Relaxed structures: 4H SiC(11-20) on C2/c SnNb2O6(100)

1 cell of SiC(11-20) on 2 of SnNb2O6(100), with [1-100] along [001]; the film is strained by +4.2% and −3.1% in the plane and −0.4% along its normal. The learned potential PET-MAD placed the film on the substrate, for up to three pairs of terminations. DFT then relaxed up to 6 Å on each side of the interface, with the rest of the substrate held and the rest of the film rigid, and the same atoms of each slab alone.

The interface (48 C, 24 Nb, 72 O, 48 Si and 12 Sn atoms), relaxed in r2SCAN+rVV10:
204
Lattice="0 5.5504 0 -9.7528 0 0 0 0 57.6" pbc="T T F"
Sn -8.751 0.714 7.268
Sn -3.874 0.714 7.268
O -7.778 4.568 8.041
O -2.902 4.568 8.041
O -7.14 1.699 8.162
O -2.263 1.699 8.162
O -4.956 0.149 9.118
O -0.079 0.149 9.118
O -9.644 2.809 9.21
O -4.768 2.809 9.21
Nb -6.218 1.459 9.713
Nb -1.342 1.459 9.713
Nb -8.487 4.153 9.677
Nb -3.611 4.153 9.677
O -7.567 0.389 10.603
O -2.691 0.389 10.603
O -7.039 3.182 10.575
O -2.163 3.182 10.575
O -5.158 1.603 11.638
O -0.281 1.603 11.638
O -9.501 4.394 11.578
O -4.625 4.394 11.578
Nb -8.583 0.624 12.48
Nb -3.706 0.624 12.48
Nb -6.046 3.399 12.48
Nb -1.17 3.399 12.48
O -7.517 2.053 12.938
O -2.641 2.053 12.938
O -7.112 4.829 12.938
O -2.236 4.829 12.938
O -9.366 0.192 14.137
O -4.489 0.192 14.137
O -5.263 2.967 14.137
O -0.387 2.967 14.137
Sn -6.017 1.088 15.373
Sn -1.141 1.088 15.373
Sn -8.612 3.863 15.373
Sn -3.736 3.863 15.373
O -9.366 1.984 16.609
O -4.489 1.984 16.609
O -5.263 4.759 16.609
O -0.387 4.759 16.609
O -7.517 0.122 17.808
O -2.641 0.122 17.808
O -7.112 2.897 17.808
O -2.236 2.897 17.808
Nb -8.583 1.551 18.266
Nb -3.706 1.551 18.266
Nb -6.046 4.326 18.266
Nb -1.17 4.326 18.266
O -5.183 0.594 19.116
O -0.307 0.594 19.116
O -9.446 3.369 19.116
O -4.569 3.369 19.116
O -7.621 1.731 20.169
O -2.745 1.731 20.169
O -7.008 4.506 20.169
O -2.131 4.506 20.169
Nb -6.144 0.774 21.019
Nb -1.268 0.774 21.019
Nb -8.485 3.55 21.019
Nb -3.608 3.55 21.019
O -5.079 2.203 21.477
O -0.203 2.203 21.477
O -9.55 4.978 21.477
O -4.674 4.978 21.477
O -6.928 0.342 22.676
O -2.051 0.342 22.676
O -7.702 3.117 22.676
O -2.825 3.117 22.676
Sn -8.455 1.238 23.912
Sn -3.579 1.238 23.912
Sn -6.174 4.013 23.912
Sn -1.298 4.013 23.912
O -6.928 2.134 25.148
O -2.051 2.134 25.148
O -7.702 4.909 25.148
O -2.825 4.909 25.148
O -5.079 0.272 26.347
O -0.203 0.272 26.347
O -9.55 3.047 26.347
O -4.674 3.047 26.347
Nb -6.206 1.679 26.828
Nb -1.252 1.686 26.793
Nb -8.482 4.489 26.828
Nb -3.647 4.482 26.783
O -2.123 3.489 27.649
O -7.606 0.735 27.731
O -2.705 0.701 27.69
O -7.032 3.491 27.658
O -0.264 1.78 28.658
O -5.17 1.941 28.676
O -9.482 4.744 28.699
O -4.61 4.7 28.673
Nb -1.153 3.647 29.439
Nb -3.698 0.986 29.512
Nb -5.996 3.697 29.566
Nb -8.678 0.942 29.819
O -2.57 2.328 30.037
O -7.402 2.191 30.089
O -7.324 4.979 30.107
O -2.193 5.024 30.119
O -9.737 2.988 30.776
O -4.376 0.43 31.113
O -5.042 3.336 31.058
O -9.296 0.4 31.764
Sn -8.411 3.799 32.06
Sn -3.445 4.373 32.051
Si -9.095 1.093 33.403
C -2.536 1.061 33.51
C -7.298 1.119 33.565
Si -1.864 2.79 33.554
C -0.024 2.842 33.552
C -4.892 4.84 33.69
Si -6.7 4.957 33.666
Si -4.274 0.989 33.832
C -0.02 0.096 34.941
Si -1.876 0.112 35.002
Si -6.781 2.031 35.054
C -4.926 2.073 35.135
Si -9.212 3.813 35.067
C -2.457 3.823 35.062
C -7.348 3.86 35.087
Si -4.309 3.857 35.147
Si -9.192 1.04 36.549
C -2.449 1.045 36.592
C -7.34 1.077 36.614
Si -1.867 2.882 36.601
C -0.013 2.874 36.606
Si -6.76 4.796 36.624
Si -4.303 1.069 36.655
C -4.893 4.802 36.656
Si -1.868 0.109 38.128
C -0.011 0.097 38.111
Si -6.759 2.007 38.139
Si -9.19 3.815 38.134
C -7.337 3.838 38.147
C -2.456 3.825 38.136
C -4.892 2.027 38.152
Si -4.309 3.85 38.16
Si -9.187 1.042 39.67
C -7.33 1.06 39.67
Si -4.311 1.073 39.67
C -2.454 1.055 39.67
Si -1.868 2.885 39.67
C -0.007 2.871 39.67
Si -6.744 4.78 39.67
C -4.882 4.793 39.671
Si -1.868 0.11 41.201
C -0.007 0.096 41.201
Si -6.744 2.004 41.201
C -4.882 2.018 41.202
Si -9.187 3.817 41.201
C -7.33 3.835 41.201
Si -4.311 3.849 41.202
C -2.454 3.83 41.201
Si -9.187 1.042 42.732
C -7.33 1.06 42.732
Si -4.311 1.073 42.733
C -2.454 1.055 42.732
Si -1.868 2.885 42.732
C -0.007 2.871 42.732
Si -6.744 4.78 42.732
C -4.882 4.793 42.733
Si -1.868 0.11 44.263
C -0.007 0.096 44.263
Si -6.744 2.004 44.263
C -4.882 2.018 44.264
Si -9.187 3.817 44.263
C -7.33 3.835 44.263
Si -4.311 3.849 44.264
C -2.454 3.83 44.263
Si -9.189 1.044 45.79
C -7.333 1.058 45.789
Si -4.312 1.071 45.791
C -2.456 1.058 45.79
Si -1.87 2.887 45.797
C -0.009 2.872 45.793
Si -6.746 4.779 45.796
C -4.885 4.794 45.794
Si -1.865 0.11 47.303
C -0.005 0.11 47.316
Si -6.742 2.006 47.302
C -4.882 2.005 47.317
Si -9.189 3.828 47.309
C -7.328 3.84 47.333
Si -4.313 3.837 47.309
C -2.453 3.827 47.334
C -7.351 1.043 48.865
Si -9.198 1.063 48.886
Si -4.322 1.053 48.887
C -2.475 1.074 48.866
Si -1.874 2.885 48.916
C -0.028 2.866 48.871
Si -6.75 4.782 48.913
C -4.904 4.8 48.872
Si -6.655 2.216 50.111
Si -4.207 3.643 50.146
Si -9.081 4.022 50.145
Si -1.78 5.448 50.109
C -0.062 0.077 50.301
C -4.938 2.035 50.303
C -7.361 3.813 50.383
C -2.487 3.851 50.384

The strained slab of 4H SiC(11-20) alone (48 C and 48 Si atoms), relaxed in r2SCAN+rVV10:
96
Lattice="0 5.5504 0 -9.7528 0 0 0 0 30.24" pbc="T T F"
C -7.339 1.044 6.678
C -2.464 1.072 6.678
C -0.045 2.844 6.783
C -4.921 4.822 6.783
Si -4.192 0.889 6.904
Si -9.068 1.227 6.903
Si -1.764 2.683 6.965
Si -6.641 4.984 6.965
Si -1.856 0.116 8.155
C -0.005 0.092 8.202
Si -6.732 2.001 8.155
C -4.881 2.024 8.203
Si -9.178 3.833 8.198
C -7.332 3.817 8.219
Si -4.302 3.833 8.198
C -2.455 3.85 8.218
C -2.428 1.046 9.75
C -7.304 1.069 9.75
Si -9.161 1.058 9.768
Si -4.284 1.058 9.768
C -9.736 2.891 9.771
Si -1.843 2.886 9.774
Si -6.719 4.781 9.774
C -4.86 4.776 9.771
C -9.739 0.099 11.288
Si -1.848 0.116 11.284
Si -6.724 2 11.284
C -4.863 2.017 11.289
Si -9.165 3.818 11.294
C -7.311 3.833 11.295
Si -4.288 3.848 11.295
C -2.434 3.833 11.295
Si -9.164 1.042 12.823
C -7.307 1.06 12.824
Si -4.288 1.074 12.824
C -2.431 1.055 12.824
C -9.736 2.871 12.823
Si -1.845 2.886 12.823
Si -6.721 4.78 12.823
C -4.859 4.793 12.824
C -9.736 0.096 14.354
Si -1.845 0.111 14.354
Si -6.721 2.005 14.354
C -4.859 2.018 14.355
Si -9.164 3.818 14.354
C -7.307 3.835 14.355
Si -4.288 3.849 14.355
C -2.431 3.83 14.355
Si -9.164 1.042 15.885
C -7.307 1.06 15.886
Si -4.288 1.074 15.886
C -2.431 1.055 15.886
C -9.736 2.871 15.885
Si -1.845 2.886 15.885
Si -6.721 4.78 15.886
C -4.859 4.793 15.886
C -9.736 0.096 17.416
Si -1.845 0.111 17.416
Si -6.721 2.005 17.417
C -4.859 2.018 17.417
Si -9.164 3.818 17.416
C -7.307 3.835 17.417
Si -4.288 3.849 17.417
C -2.431 3.83 17.417
Si -9.166 1.044 18.943
C -7.31 1.058 18.943
Si -4.289 1.072 18.944
C -2.433 1.058 18.943
C -9.739 2.873 18.947
Si -6.723 4.779 18.949
C -4.862 4.794 18.947
Si -1.847 2.887 18.951
C -9.734 0.111 20.47
Si -1.842 0.111 20.456
Si -6.719 2.006 20.456
C -4.859 2.006 20.471
Si -9.166 3.829 20.462
C -7.305 3.841 20.486
Si -4.29 3.837 20.463
C -2.43 3.828 20.487
C -7.328 1.043 22.018
Si -9.175 1.063 22.039
Si -4.298 1.053 22.041
C -2.452 1.074 22.02
C -0.005 2.867 22.025
C -4.881 4.8 22.025
Si -1.851 2.885 22.069
Si -6.727 4.782 22.067
Si -6.631 2.216 23.264
Si -4.184 3.643 23.299
Si -9.058 4.022 23.299
Si -1.757 5.449 23.263
C -0.039 0.077 23.454
C -4.915 2.035 23.457
C -7.338 3.813 23.536
C -2.464 3.851 23.538
